Relaxed structures from a DFT study of these cases:
- an O vacancy with added F near the interface of La-doped HfO2/SiO2 on Si(001)
- an O vacancy near the interface of La-doped HfO2/SiO2 on Si(001)

They can include metastable forms and reference structures, such as a clean host or a free molecule. Learned potentials proposed many of the starting structures, and made any amorphous part.

A periodic cell (FH4Hf29La4O128Si122, net moment 1 μB), relaxed in r2SCAN:
288
Lattice="10.8885 0 0 0 10.8885 0 -0.2157 0.2866 38.3443" pbc="T T T"
Si 7.302 1.449 0.155
Si 6.367 6.541 0.307
Si 3.493 9.445 0.298
Si 9.202 3.925 0.488
Si 4.239 4.276 0.521
Si 1.599 6.96 0.476
Si 9.901 10 0.488
Si 0.65 0.915 0.605
Si 5.493 2.577 1.529
Si 5.275 8.28 1.513
Si 7.957 5.469 1.714
Si 10.827 8.173 1.662
Si 8.211 0.044 1.813
Si 10.72 2.731 1.827
Si 2.45 10.887 1.799
Si 2.735 5.474 1.876
Si 3.994 1.371 2.949
Si 6.687 4.013 3.049
Si 9.396 6.836 2.988
Si 6.687 9.548 2.955
Si 1.274 4.097 3.086
Si 4.051 6.938 3.103
Si 1.21 9.487 3.176
Si 9.406 1.438 3.251
Si 2.66 2.724 4.396
Si 5.365 5.462 4.402
Si 10.764 5.482 4.39
Si 8.046 8.195 4.365
Si 5.328 10.901 4.355
Si 8.019 2.777 4.536
Si 2.631 8.188 4.5
Si 10.779 10.9 4.516
Si 1.301 1.38 5.8
Si 6.649 1.365 5.792
Si 3.977 4.12 5.756
Si 9.431 4.144 5.804
Si 1.241 6.812 5.789
Si 6.735 6.816 5.764
Si 9.384 9.534 5.786
Si 4.001 9.573 5.789
Si 5.315 2.76 7.145
Si 10.798 2.759 7.135
Si 2.611 5.454 7.137
Si 5.36 8.185 7.125
Si 10.777 8.196 7.142
Si 8.041 10.902 7.139
Si 8.085 5.493 7.175
Si 2.652 10.916 7.174
Si 3.978 1.408 8.527
Si 9.417 1.384 8.475
Si 1.262 4.109 8.502
Si 6.704 4.109 8.495
Si 3.985 6.825 8.477
Si 9.442 6.855 8.523
Si 1.268 9.547 8.505
Si 6.703 9.55 8.501
Si 10.809 10.95 9.848
Si 8.041 2.721 9.858
Si 2.597 2.751 9.878
Si 5.345 5.477 9.859
Si 10.812 5.488 9.861
Si 2.633 8.17 9.866
Si 8.071 8.213 9.868
Si 5.371 10.941 9.859
Si 9.44 4.09 11.143
Si 3.976 4.1 11.2
Si 6.717 6.84 11.212
Si 4.01 9.573 11.169
Si 9.432 9.608 11.18
Si 1.251 1.413 11.264
Si 6.68 1.398 11.29
Si 1.294 6.803 11.258
Si 8.077 5.4 12.502
Si 10.792 8.245 12.511
Si 5.243 2.754 12.649
Si 10.75 2.812 12.604
Si 2.653 5.39 12.635
Si 5.374 8.251 12.55
Si 2.686 10.925 12.553
Si 8.12 10.95 12.613
Si 9.463 6.786 13.764
Si 6.673 4.126 13.911
Si 4.037 6.846 13.862
Si 1.275 9.614 13.854
Si 6.758 9.584 13.944
Si 9.412 1.48 14.009
Si 3.886 1.389 14.093
Si 1.279 4.026 14.065
Si 0.293 0.429 15.114
Si 7.924 7.889 15.113
Si 2.473 8.037 15.116
Si 0.215 5.818 15.159
Si 5.609 5.761 15.226
Si 5.618 0.28 15.284
Si 7.766 2.614 15.343
Si 1.966 2.14 15.433
O 1.341 6.94 15.533
O 6.769 6.857 15.646
O 6.691 1.434 15.742
O 8.878 8.353 16.34
H 10.77 10.806 16.436
H 5.003 5.195 16.454
O 3.171 8.578 16.473
O 10.497 5.411 16.593
O 5.059 10.437 16.613
O 8.223 3.433 16.666
O 2.026 2.343 17.072
Si 3.806 9.756 17.379
O 2.672 10.837 17.659
Si 8.894 8.328 17.959
Si 8.129 3.984 18.204
Si 10.518 5.635 18.188
Si 1.927 1.242 18.325
O 7.231 5.327 18.311
O 9.394 9.782 18.388
O 9.882 7.121 18.532
O 7.407 7.976 18.459
O 0.378 0.801 18.573
O 9.607 4.416 18.717
O 4.387 9.111 18.728
O 1.096 5.577 18.842
O 7.518 2.802 19.072
O 5.188 6.686 19.102
Si 6.808 6.635 19.197
Si 10.316 10.661 19.418
O 2.615 1.712 19.682
O 5.683 1.071 19.795
Si 4.268 7.844 19.781
O 2.805 7.184 20.003
Si 2.058 5.749 20.146
O 0.349 9.474 20.086
O 3.2 4.61 20.191
Si 6.578 2.3 20.291
O 9.406 0.563 20.451
O 5.655 3.622 20.699
O 7.332 6.686 20.714
O 2.932 9.767 20.681
Hf 4.768 10.617 20.942
O 5.118 8.456 21.03
O 0.603 3.163 21.273
Si 4.311 4.308 21.347
Si 1.463 9.764 21.295
O 1.093 5.694 21.468
La 9.975 7.435 21.48
O 7.492 2.084 21.612
O 9.511 5.034 21.6
O 8.549 9.202 21.586
Hf 2.123 1.982 21.664
O 1.09 0.331 21.857
Si 0.057 4.449 22.033
O 4.9 5.641 22.037
O 6.387 10.457 22.113
Hf 8.435 0.283 22.165
O 3.911 0.878 22.225
Hf 6.822 8.39 22.286
O 3.584 3.38 22.44
O 1.107 8.635 22.352
La 7.352 4.625 22.527
O 7.846 6.888 23.153
O 9.772 0.67 23.562
O 0.004 4.202 23.616
O 2.742 7.078 23.654
O 10.269 7.556 23.731
O 1.97 1.892 23.85
Hf 4.542 6.477 23.892
O 5.449 8.2 23.9
Hf 4.153 1.73 24.116
O 7.663 9.4 24.129
O 5.946 2.516 24.158
O 6.116 5.136 24.378
Hf 1.207 8.061 24.391
Hf 0.463 0.972 24.714
Hf 8.67 7.676 24.907
O 1.485 10.106 24.947
O 4.41 10.818 25.003
O 0.899 6.173 25.317
Hf 6.094 9.655 25.444
Hf 10.736 4.499 25.583
O 9.074 5.754 25.661
O 10.415 2.409 25.807
Hf 5.931 3.753 25.834
O 4.175 6.012 25.83
O 4.007 2.719 25.89
O 9.819 8.806 26.098
O 2.184 8.1 26.306
O 7.138 8.007 26.417
O 7.688 3.1 26.457
Hf 2.909 10.005 26.536
Hf 2.324 6.108 26.737
O 4.666 8.787 26.66
O 1.52 4.21 26.855
O 1.877 0.952 27.006
O 6.54 5.462 27.014
O 7.108 10.609 26.968
Hf 5.363 7.014 27.33
Hf 9.179 2.265 27.527
O 9.799 0.333 27.555
Hf 8.397 5.635 27.633
O 4.402 0.284 27.68
O 9.929 4.297 27.653
Hf 8.837 9.304 27.739
Hf 3.502 2.114 27.814
F 5.167 3.564 27.788
O 3.783 6.019 28.257
O 1.017 6.282 28.36
O 8.962 7.32 28.355
O 1.933 9.628 28.439
Hf 6.228 0.361 28.732
O -0.033 2.345 28.843
Hf 0.577 0.398 28.851
Hf 0.869 4.212 28.911
O 7.659 1.907 29.008
O 2.627 3.339 29.144
O 10.41 9.433 29.208
O 5.737 7.276 29.296
O 5.102 1.942 29.483
O 7.947 4.832 29.511
Hf 0.98 7.916 29.507
O 7.597 9.81 29.484
O 2.482 0.893 29.649
O 3.004 7.899 29.97
O 5.145 10.065 30.071
Hf 6.695 3.33 30.248
Hf 4.063 6.144 30.203
Hf 3.161 9.949 30.185
O 5.1 4.455 30.617
O 2.158 5.367 30.662
Hf 6.432 8.579 30.706
O -0.14 4.627 30.789
O 10.572 7.244 30.823
O -0.003 0.583 30.983
Hf 9.049 5.848 31.024
O 8.033 7.539 31.011
La 3.607 2.308 31.243
O 1.355 9.226 31.255
La 9.672 9.249 31.587
O 6.138 2.039 31.821
O 1.16 2.875 31.829
O 5.02 7.395 31.785
O 7.891 4.16 31.936
Si 1.319 4.592 31.855
O 3.305 10.742 32.04
Si 0.043 1.713 32.123
O 9.385 2.13 32.321
O 7.137 9.609 32.511
O 2.948 4.288 32.665
O 9.239 6.385 33.002
Si 8.534 3.249 33.122
Hf 2.128 9.548 33.127
O 0.751 5.308 33.191
Si 4.55 7.403 33.35
Si 6.041 1.986 33.43
O 2.989 7.805 33.4
O 0.497 1.198 33.635
O 4.854 3.059 33.812
Si 3.973 4.453 33.886
Si 10.203 5.51 33.902
O 4.788 5.866 33.87
O 0.108 9.632 33.854
Si 6.378 9.849 33.92
O 5.728 0.479 33.95
O 7.424 2.531 34.062
O 9.52 4.043 34.118
O 5.374 8.573 34.132
O 2.967 10.493 34.691
Si -0.064 11.002 34.731
O 9.335 0.511 35.26
O 3.231 4.449 35.314
O 7.303 9.813 35.282
O 10.484 6.105 35.376
Si 2.506 0.335 36.006
O 2.677 1.953 35.998
O 0.879 10.957 36.067
Si 8.179 10.77 36.227
Si 2.462 3.504 36.343
O 0.91 3.979 36.408
Si 0.066 5.335 36.694
O 7.198 0.931 37.057
O 3.355 10.633 37.288
H 6.788 7.334 37.412
O 8.992 9.928 37.377
O 0.938 6.403 37.527
H 0.814 1.749 37.644
O 9.654 4.949 37.565
O 3.107 3.784 37.797
O 7.972 3.075 38.243
O 5.033 5.685 38.215
O 2.373 8.421 38.271

A periodic cell (FH4Hf29La4O128Si122, net moment 1 μB), relaxed in r2SCAN:
288
Lattice="10.8885 0 0 0 10.8885 0 -0.2157 0.2866 38.3443" pbc="T T T"
Si 7.355 1.458 0.121
Si 6.401 6.569 0.31
Si 3.548 9.457 0.288
Si 9.256 3.938 0.465
Si 4.271 4.306 0.53
Si 1.637 6.978 0.464
Si 9.935 10.011 0.484
Si 0.676 0.94 0.585
Si 5.533 2.597 1.517
Si 5.309 8.3 1.528
Si 8.005 5.489 1.693
Si 10.866 8.192 1.661
Si 2.487 0.026 1.771
Si 8.242 0.063 1.805
Si 10.752 2.747 1.83
Si 2.764 5.501 1.885
Si 4.022 1.4 2.939
Si 6.723 4.042 3.036
Si 9.426 6.862 2.987
Si 6.715 9.578 2.961
Si 1.298 4.124 3.091
Si 4.075 6.967 3.114
Si 9.428 1.462 3.249
Si 1.246 9.523 3.165
Si 5.349 0.045 4.358
Si 2.687 2.752 4.399
Si 5.396 5.487 4.403
Si 10.787 5.511 4.397
Si 8.073 8.222 4.369
Si 10.806 0.039 4.514
Si 8.043 2.806 4.537
Si 2.655 8.224 4.506
Si 1.32 1.413 5.806
Si 6.667 1.4 5.799
Si 4.001 4.151 5.761
Si 9.449 4.177 5.812
Si 1.26 6.848 5.795
Si 6.756 6.848 5.77
Si 4.021 9.61 5.8
Si 9.408 9.566 5.791
Si 10.816 2.794 7.145
Si 2.632 5.489 7.144
Si 5.379 8.22 7.135
Si 8.06 10.936 7.147
Si 2.667 0.063 7.188
Si 5.334 2.793 7.159
Si 8.103 5.526 7.187
Si 10.795 8.23 7.156
Si 3.991 1.447 8.544
Si 9.429 1.424 8.487
Si 1.277 4.148 8.514
Si 6.716 4.147 8.513
Si 3.999 6.865 8.491
Si 9.455 6.892 8.54
Si 1.279 9.586 8.523
Si 6.718 9.589 8.514
Si 5.382 0.09 9.878
Si 10.816 0.103 9.866
Si 2.607 2.791 9.898
Si 8.053 2.76 9.878
Si 5.352 5.515 9.877
Si 10.827 5.527 9.879
Si 2.646 8.21 9.886
Si 8.081 8.251 9.887
Si 3.979 4.145 11.225
Si 9.451 4.132 11.165
Si 6.72 6.883 11.233
Si 4.015 9.618 11.195
Si 9.434 9.656 11.201
Si 6.685 1.44 11.313
Si 1.256 1.455 11.287
Si 1.303 6.847 11.282
Si 8.082 5.444 12.52
Si 10.803 8.301 12.529
Si 8.118 0.102 12.644
Si 10.756 2.852 12.635
Si 5.373 8.291 12.576
Si 2.688 10.972 12.585
Si 5.242 2.796 12.674
Si 2.657 5.434 12.669
Si 9.462 6.848 13.771
Si 6.677 4.168 13.929
Si 4.037 6.895 13.901
Si 1.279 9.663 13.893
Si 9.414 1.518 14.041
Si 6.743 9.63 13.978
Si 3.875 1.443 14.132
Si 1.277 4.072 14.103
Si 7.927 7.944 15.134
Si 0.296 0.48 15.161
Si 5.621 5.805 15.248
Si 0.199 5.874 15.165
Si 2.467 8.081 15.163
Si 5.592 0.32 15.326
Si 7.752 2.646 15.364
Si 1.962 2.2 15.502
O 1.332 6.981 15.572
O 6.785 6.898 15.671
O 6.679 1.466 15.772
O 8.874 8.432 16.362
H 5.017 5.234 16.475
O 3.15 8.625 16.53
H 10.761 10.846 16.475
O 10.418 5.478 16.577
O 8.194 3.465 16.692
O 5.009 10.502 16.666
O 2.024 2.417 17.147
Si 3.746 9.833 17.427
O 2.588 10.898 17.678
Si 8.891 8.395 17.98
Si 8.089 4.03 18.221
Si 10.473 5.688 18.172
O 7.197 5.382 18.309
Si 1.892 1.306 18.393
O 9.434 9.822 18.438
O 7.399 8.047 18.471
O 0.326 0.918 18.627
O 9.857 7.173 18.551
O 9.572 4.468 18.719
O 1.072 5.654 18.771
O 4.259 9.246 18.833
O 7.459 2.859 19.096
O 5.165 6.796 19.053
Si 6.784 6.7 19.184
Si 10.272 10.774 19.473
O 5.63 1.077 19.837
O 2.592 1.679 19.785
Si 4.241 7.904 19.792
O 3.196 4.722 20.045
O 2.756 7.286 19.993
Si 2.027 5.831 20.076
Si 6.496 2.341 20.295
O 0.324 9.688 20.257
O 9.301 0.652 20.462
O 5.574 3.671 20.671
O 7.289 6.71 20.706
O 5.065 8.523 21.047
O 2.841 9.915 20.984
Hf 4.701 10.683 21.057
O 0.636 3.18 21.198
Si 4.248 4.441 21.26
O 1.066 5.731 21.396
La 9.92 7.466 21.481
Si 1.355 9.894 21.542
O 7.376 2.127 21.637
O 9.499 5.046 21.561
O 8.434 9.21 21.56
Hf 2.177 2.084 21.773
O 4.838 5.787 21.922
Si 0.054 4.459 21.958
Hf 8.295 0.29 22.152
O 1.053 0.438 22.263
Hf 6.748 8.359 22.334
O 6.28 10.454 22.257
O 3.982 1.061 22.36
O 3.452 3.6 22.369
La 7.305 4.644 22.453
O 0.923 8.706 22.497
O 7.737 6.817 23.176
O 9.599 0.604 23.542
O 0.031 4.133 23.529
O 2.625 7.091 23.686
O 10.174 7.366 23.712
Hf 4.411 6.422 23.864
O 5.375 8.116 23.93
O 2.047 2.007 23.987
O 7.632 9.275 24.139
O 5.884 4.904 24.214
Hf 4.109 1.649 24.355
O 5.931 2.329 24.375
Hf 0.453 0.861 24.475
Hf 1.042 7.973 24.502
Hf 8.611 7.521 24.939
O 1.379 10.036 24.982
O 4.25 10.741 25.132
O 0.891 6.037 25.35
Hf 6.085 9.647 25.448
Hf -0.123 4.334 25.506
O 9.123 5.589 25.577
O 10.41 2.2 25.709
O 4.134 5.938 25.821
Hf 5.965 3.73 25.871
O 9.948 8.544 26.046
O 4.179 2.674 26.25
O 2.122 7.981 26.364
O 7.792 3.229 26.486
O 7.242 8.24 26.545
O 6.652 5.685 26.565
O 4.66 8.708 26.639
Hf 2.817 9.867 26.587
O 6.725 11.015 26.739
O 1.544 4.053 26.821
Hf 2.313 5.973 26.777
O 1.839 0.824 27.043
Hf 5.358 6.974 27.299
Hf 9.191 2.04 27.436
O 9.975 4.096 27.547
Hf 8.357 5.318 27.531
O 9.738 10.974 27.604
Hf 8.994 8.946 27.789
Hf 3.283 1.927 27.939
O 4.127 10.849 28.028
F 5.903 3.922 28.123
O 3.842 5.944 28.254
O 9.079 6.975 28.255
O 1.089 6.131 28.439
O 1.826 9.521 28.477
Hf 6.216 0.326 28.643
O -0.126 2.163 28.808
Hf 0.758 4.055 28.838
O 7.649 1.805 28.947
Hf 0.462 11.088 28.988
O 7.523 9.645 29.128
O 2.572 3.343 29.191
O 5.838 7.168 29.248
O 5.004 1.944 29.295
O 10.397 9.19 29.335
O 8.035 4.725 29.477
Hf 1.134 7.775 29.638
O 2.321 0.88 29.706
O 3.2 7.952 29.904
Hf 3.311 9.988 30.001
Hf 6.63 3.316 30.06
Hf 4.135 6.111 30.214
O 5.303 10.1 30.201
Hf 6.527 8.527 30.597
O 5.06 4.395 30.696
O -0.043 4.581 30.702
O 8.168 7.514 30.843
O 2.255 5.586 30.871
O 10.69 7.104 30.913
Hf 9.099 5.787 30.958
O -0.068 0.482 31.068
La 3.612 2.273 31.264
O 1.443 9.148 31.263
O 6.163 1.984 31.664
O 5.164 7.343 31.732
O 1.193 2.834 31.763
La 9.809 9.015 31.812
O 7.898 4.214 31.902
Si 1.367 4.584 31.852
O 3.39 10.745 31.927
Si 0.071 1.694 32.127
O 9.467 2.243 32.318
O 7.311 9.503 32.457
O 2.911 4.179 32.723
O 9.268 6.476 32.971
Si 8.526 3.302 33.086
Hf 2.291 9.557 33.066
O 0.683 5.208 33.178
Si 6.093 1.907 33.274
Si 4.68 7.349 33.29
O 3.139 7.81 33.365
O 0.553 1.204 33.637
O 4.886 2.962 33.682
O 5.818 0.39 33.79
Si 4.045 4.38 33.84
O 4.861 5.789 33.767
Si 6.51 9.785 33.838
Si 10.165 5.544 33.895
O 0.28 9.61 33.889
O 7.439 2.471 33.953
O 5.535 8.492 34.082
O 9.383 4.141 34.165
O 3.073 10.559 34.643
Si 0.057 10.989 34.739
O 7.397 9.821 35.229
O 9.447 0.479 35.261
O 3.422 4.405 35.325
O 10.514 6.147 35.357
Si 2.617 0.346 35.991
O 2.764 1.963 36.04
O 0.995 10.958 36.077
Si 8.257 10.765 36.201
Si 2.55 3.525 36.331
O 1.007 4.033 36.31
Si 0.131 5.356 36.652
O 7.277 0.939 37.025
O 3.464 10.613 37.263
H 6.806 7.373 37.412
O 9.031 9.919 37.376
O 9.742 4.921 37.538
O 0.985 6.424 37.508
H 0.804 1.791 37.618
O 3.11 3.837 37.814
O 8.015 3.092 38.228
O 5.062 5.715 38.224
O 2.413 8.441 38.269

A periodic cell (FH4Hf29La4O128Si122, charge -1), relaxed in r2SCAN:
288
Lattice="10.8885 0 0 0 10.8885 0 -0.2157 0.2866 38.3443" pbc="T T T"
Si 7.334 1.526 0.156
Si 6.421 6.62 0.323
Si 3.542 9.504 0.268
Si 1.628 7.03 0.439
Si 9.241 3.998 0.474
Si 4.278 4.371 0.5
Si 9.935 10.062 0.492
Si 0.679 0.98 0.604
Si 5.509 2.642 1.487
Si 5.307 8.346 1.508
Si 10.866 8.227 1.641
Si 7.999 5.527 1.713
Si 2.489 0.049 1.769
Si 8.24 0.11 1.798
Si 10.747 2.796 1.819
Si 2.761 5.545 1.845
Si 4.027 1.424 2.931
Si 6.71 4.065 3.034
Si 9.439 6.892 2.986
Si 6.723 9.606 2.952
Si 1.312 4.157 3.074
Si 4.076 6.996 3.095
Si 9.437 1.496 3.247
Si 1.248 9.541 3.16
Si 5.357 0.064 4.342
Si 2.691 2.773 4.378
Si 5.388 5.509 4.382
Si 10.799 5.528 4.382
Si 8.077 8.241 4.355
Si 10.808 0.06 4.494
Si 8.038 2.824 4.521
Si 2.658 8.237 4.488
Si 4.009 4.16 5.749
Si 1.333 1.419 5.789
Si 6.678 1.406 5.79
Si 9.461 4.184 5.795
Si 1.274 6.853 5.787
Si 6.765 6.853 5.753
Si 4.033 9.615 5.783
Si 9.418 9.576 5.778
Si 5.34 2.793 7.137
Si 10.823 2.79 7.121
Si 2.639 5.485 7.128
Si 5.387 8.217 7.112
Si 10.803 8.23 7.133
Si 8.069 10.933 7.129
Si 2.678 0.061 7.163
Si 8.112 5.526 7.162
Si 4.005 1.435 8.524
Si 9.445 1.41 8.471
Si 1.29 4.133 8.499
Si 6.733 4.136 8.493
Si 4.016 6.851 8.474
Si 9.469 6.883 8.518
Si 1.297 9.575 8.503
Si 6.731 9.575 8.497
Si -0.056 0.081 9.841
Si -0.055 5.507 9.85
Si 5.394 10.961 9.849
Si 8.064 2.738 9.851
Si 2.62 2.768 9.874
Si 5.371 5.495 9.853
Si 2.658 8.188 9.858
Si 8.093 8.23 9.863
Si 9.464 4.104 11.141
Si 4.007 4.109 11.202
Si 6.743 6.851 11.216
Si 4.038 9.586 11.168
Si 9.457 9.622 11.18
Si 1.275 1.423 11.268
Si 6.703 1.409 11.291
Si 1.319 6.814 11.254
Si 8.097 5.401 12.499
Si 5.396 8.258 12.547
Si 10.815 8.251 12.501
Si 10.768 2.817 12.601
Si 2.674 5.391 12.623
Si 2.705 10.927 12.552
Si 8.137 10.955 12.608
Si 5.266 2.756 12.652
Si 9.489 6.786 13.76
Si 6.703 4.119 13.927
Si 4.055 6.847 13.857
Si 1.301 9.604 13.859
Si 9.425 1.484 14.012
Si 6.784 9.582 13.954
Si 3.907 1.378 14.105
Si 1.303 4.021 14.067
Si 0.307 0.425 15.099
Si 0.233 5.803 15.143
Si 7.951 7.879 15.105
Si 2.485 8.015 15.115
Si 5.631 5.762 15.212
Si 5.629 0.259 15.291
Si 1.98 2.124 15.428
Si 7.778 2.593 15.362
O 1.35 6.926 15.558
O 6.794 6.851 15.653
O 6.698 1.415 15.764
H 5.021 5.203 16.444
O 8.905 8.317 16.355
H 10.791 10.818 16.431
O 3.197 8.532 16.483
O 10.499 5.368 16.574
O 5.074 10.411 16.635
O 8.221 3.366 16.726
O 2.015 2.289 17.087
Si 3.826 9.712 17.382
O 2.681 10.779 17.682
Si 8.921 8.255 17.965
Si 10.553 5.572 18.165
Si 1.924 1.181 18.32
Si 8.159 3.915 18.259
O 7.257 5.253 18.391
O 9.416 9.696 18.44
O 9.912 7.05 18.547
O 7.434 7.904 18.468
O 0.388 0.72 18.62
O 9.652 4.359 18.733
O 1.149 5.506 18.791
O 4.378 9.066 18.754
O 5.208 6.625 19.121
O 7.565 2.749 19.169
Si 6.831 6.582 19.23
Si 10.343 10.567 19.46
O 2.606 1.648 19.691
Si 4.277 7.781 19.781
O 5.78 0.933 19.872
O 2.817 7.114 20.024
Si 2.068 5.675 20.125
O 0.372 9.384 20.145
O 3.233 4.56 20.225
Si 6.621 2.207 20.363
O 9.432 0.457 20.508
O 7.345 6.677 20.75
O 5.637 3.473 20.787
O 2.952 9.675 20.785
O 5.144 8.376 21.033
Hf 4.801 10.515 21.007
O 0.55 3.037 21.256
Si 4.307 4.206 21.399
O 1.037 5.582 21.398
Si 1.47 9.641 21.376
La 9.95 7.307 21.511
Hf 2.085 1.875 21.642
O 7.516 1.988 21.702
O 9.45 4.908 21.683
O 8.539 9.1 21.679
O 1.103 0.212 21.95
Si 0.027 4.336 22.013
O 4.957 5.484 22.143
Hf 8.458 0.182 22.212
O 3.918 0.844 22.208
Hf 6.819 8.244 22.314
O 6.363 10.353 22.292
O 1.093 8.489 22.406
O 3.483 3.311 22.461
La 7.308 4.437 22.766
O 7.767 6.743 23.229
O 9.759 0.505 23.629
O 0.081 4.109 23.601
O 2.664 6.801 23.651
O 10.247 7.378 23.787
O 5.345 8.146 23.847
O 1.95 1.811 23.9
Hf 4.509 6.401 23.945
Hf 4.069 1.712 24.078
O 5.822 2.634 24.113
O 7.628 9.189 24.276
Hf 1.197 7.845 24.458
O 6.063 5.113 24.604
Hf 0.491 0.821 24.782
O 1.401 9.899 24.947
O 4.191 10.721 24.875
Hf 8.656 7.54 24.968
Hf 5.901 9.758 25.246
O 0.884 6.017 25.49
Hf 10.698 4.343 25.551
O 8.976 5.523 25.556
O 10.273 2.249 25.764
O 4.171 6.126 25.903
O 4.143 2.276 26.016
Hf 5.739 3.686 25.976
O 9.868 8.511 26.246
O 2.248 7.937 26.326
O 7.518 3.083 26.543
Hf 2.795 9.864 26.548
O 4.803 8.817 26.623
O 6.679 10.988 26.6
O 1.693 0.841 26.824
O 7.394 7.521 26.757
O 1.459 3.934 26.861
Hf 2.373 5.865 26.881
F 3.962 4.113 27.366
O 6.258 5.194 27.388
Hf 5.374 7.018 27.391
Hf 9.064 2.062 27.458
O 9.802 4.153 27.531
Hf 8.231 5.503 27.509
O 9.646 10.988 27.656
Hf 3.102 2.151 27.792
O 4.029 10.99 27.931
Hf 8.995 8.854 27.98
O 1.023 6.159 28.418
O 3.686 6.403 28.395
Hf 6.106 0.428 28.478
O 1.812 9.543 28.459
O 9.128 6.872 28.675
O 10.646 2.201 28.811
Hf 0.565 4.114 28.847
Hf 0.372 0.24 29.002
O 7.564 1.82 28.986
O 4.991 2.21 29.026
O 7.389 9.683 28.994
O 2.385 3.482 29.267
O 8.004 4.691 29.416
O 5.801 7.321 29.355
O 10.387 9.237 29.398
O 2.247 1.027 29.533
Hf 1.223 7.767 29.743
Hf 3.288 10.172 29.921
Hf 6.66 3.362 30.125
O 5.273 10.349 30.143
O 3.252 8.194 30.154
Hf 4.158 6.308 30.321
O 5.073 4.525 30.499
Hf 6.471 8.749 30.646
O -0.094 4.711 30.712
Hf 9.034 5.991 30.78
O 2.149 5.921 30.853
O 10.665 7.205 30.934
O 8.11 7.747 30.91
O -0.052 0.613 31.071
La 3.542 2.44 31.126
O 1.326 9.247 31.303
O 6.05 2.096 31.663
O 1.171 2.999 31.807
O 7.829 4.326 31.827
Si 1.33 4.783 31.803
O 5.214 7.473 31.82
O 3.285 10.953 31.835
La 9.82 9.083 31.914
Si 0.045 1.839 32.126
O 9.416 2.358 32.243
O 2.972 4.428 32.519
O 7.214 9.707 32.468
O 9.251 6.595 32.906
Si 8.484 3.43 33.012
Hf 2.268 9.717 33.032
O 0.701 5.363 33.173
Si 6.006 2.051 33.285
Si 4.662 7.505 33.355
O 3.125 7.975 33.357
O 0.494 1.352 33.642
O 4.812 3.123 33.666
O 5.746 0.551 33.843
Si 3.968 4.537 33.789
Si 10.143 5.667 33.84
O 4.808 5.936 33.825
O 7.384 2.621 33.888
O 0.285 9.75 33.905
Si 6.459 9.953 33.881
O 9.37 4.251 34.068
O 5.498 8.653 34.15
O 3.05 10.703 34.608
Si 0.038 11.129 34.755
O 3.189 4.515 35.183
O 7.395 9.957 35.222
O 9.43 0.607 35.277
O 10.455 6.216 35.332
Si 2.612 0.448 35.989
O 2.758 2.066 36.03
O 0.989 11.074 36.072
Si 8.252 10.875 36.229
Si 2.472 3.622 36.298
O 0.914 4.08 36.338
Si 0.064 5.435 36.645
O 7.252 1.02 37.039
O 3.453 10.675 37.236
H 6.854 7.421 37.436
O 9.039 9.999 37.363
O 9.675 5.024 37.535
O 0.949 6.499 37.47
H 0.832 1.832 37.645
O 3.132 3.985 37.715
O 8.008 3.149 38.229
O 5.093 5.769 38.203
O 2.409 8.49 38.226
